Relaxed crystal structures

Ti2NbOs2Au2 (I4/mmm), relaxed in r2SCAN:
{"group": "I4/mmm", "cell": {"a": 3.186, "c": 21.89}, "sites": [["Nb", "2a", 0, 0, 0], ["Os", "4e", 0, 0, 0.4262], ["Ti", "4e", 0, 0, 0.1408], ["Au", "4e", 0, 0, 0.2893]]}

Ti2TaNbRe2Au2 (Pmma), relaxed in r2SCAN:
{"group": "Pmma", "cell": {"a": 4.549, "b": 4.55, "c": 12.609}, "sites": [["Nb", "2e", 0.25, 0, 0.0695], ["Ta", "2f", 0.25, 0.5, 0.9292], ["Re", "2e", 0.25, 0, 0.8071], ["Re", "2f", 0.25, 0.5, 0.1927], ["Ti", "2e", 0.25, 0, 0.3121], ["Ti", "2f", 0.25, 0.5, 0.6883], ["Au", "2e", 0.25, 0, 0.5698], ["Au", "2f", 0.25, 0.5, 0.4301]]}

Ti2NbAu2B4 (P-3m1), relaxed in r2SCAN:
{"group": "P-3m1", "cell": {"a": 3.073, "c": 12.999}, "sites": [["Nb", "1a", 0, 0, 0], ["B", "2d", "1/3", "2/3", 0.1295], ["B", "2d", "1/3", "2/3", 0.869], ["Ti", "2c", 0, 0, 0.2454], ["Au", "2d", "1/3", "2/3", 0.4087]]}

Ti2NbAu2B4 (R-3m), no spin, relaxed in r2SCAN:
{"group": "R-3m", "cell": {"a": 3.067, "c": 39.168}, "sites": [["Nb", "3a", 0, 0, 0], ["Ti", "6c", 0, 0, 0.0816], ["Au", "6c", 0, 0, 0.1973], ["B", "6c", 0, 0, 0.2903], ["B", "6c", 0, 0, 0.3769]]}

Ti2NbAu2B4 (P21/m), relaxed in r2SCAN:
{"group": "P2_1/m", "cell": {"a": 5.277, "b": 3.046, "c": 13.161, "beta": 90.02}, "sites": [["Ti", "2e", 0.2499, 0.25, 1.0002], ["Nb", "2e", 0.2508, 0.25, 0.2429], ["Ti", "2e", 0.2503, 0.25, 0.7575], ["B", "2e", 0.5843, 0.25, 0.1224], ["B", "2e", 0.9152, 0.25, 0.1236], ["B", "2e", 0.5819, 0.25, 0.8786], ["B", "2e", 0.9171, 0.25, 0.8787], ["Au", "2e", 0.5887, 0.25, 0.4089], ["Au", "2e", 0.9205, 0.25, 0.5895]]}

Ti2NbAu2B4 (P-3), relaxed in r2SCAN:
{"group": "P-3", "cell": {"a": 5.293, "c": 13.104}, "sites": [["Nb", "1a", 0, 0, 0], ["Ti", "2d", "1/3", "2/3", 1.0005], ["Nb", "2d", "1/3", "2/3", 0.2448], ["Ti", "2d", "1/3", "2/3", 0.7571], ["Ti", "2c", 0, 0, 0.2429], ["B", "6g", 0.3351, 0.0004, 0.1245], ["B", "6g", 0.6671, 0.0019, 0.1255], ["Au", "6g", 0.3335, 0.0097, 0.4094]]}

Ti2NbAu2B4 (P-3m1), relaxed in PBEsol:
{"group": "P-3m1", "cell": {"a": 3.052, "c": 12.909}, "sites": [["Nb", "1a", 0, 0, 0], ["B", "2d", "1/3", "2/3", 0.1297], ["B", "2d", "1/3", "2/3", 0.8693], ["Ti", "2c", 0, 0, 0.2458], ["Au", "2d", "1/3", "2/3", 0.4097]]}

Ti2TaNbAu2N2 (P21/m), relaxed in r2SCAN:
{"group": "P2_1/m", "cell": {"a": 5.314, "b": 3.066, "c": 13.875, "beta": 97.36}, "sites": [["Nb", "2e", 0.9459, 0.25, 0.0902], ["Ta", "2e", 0.5538, 0.25, 0.9111], ["N", "2e", 0.3147, 0.25, 0.1817], ["N", "2e", 0.1941, 0.25, 0.8173], ["Ti", "2e", 0.671, 0.25, 0.2622], ["Ti", "2e", 0.8311, 0.25, 0.7396], ["Au", "2e", 0.0554, 0.25, 0.4147], ["Au", "2e", 0.4464, 0.25, 0.5853]]}

Ti2NbAu2B4 (C2/m), relaxed in r2SCAN:
{"group": "C2/m", "cell": {"a": 10.607, "b": 6.123, "c": 13.068, "beta": 89.98}, "sites": [["Nb", "4g", 0, 0.25, 0], ["Ti", "4i", 0.2499, 0, 0.0003], ["Nb", "4i", 0.2497, 0, 0.2447], ["Ti", "4i", 0.7502, 0, 0.2443], ["Ti", "8j", -0.0002, 0.2494, 0.2435], ["B", "8j", 0.1673, 0.2509, 0.1249], ["B", "8j", 0.8327, 0.2486, 0.1259], ["B", "4i", 0.4162, 0, 0.1261], ["B", "4i", 0.0832, 0, 0.1268], ["B", "4i", 0.9157, 0, 0.127], ["B", "4i", 0.5841, 0, 0.129], ["Au", "8j", 0.165, 0.2538, 0.4103], ["Au", "4i", 0.4196, 0, 0.4089], ["Au", "4i", 0.9171, 0, 0.4073]]}
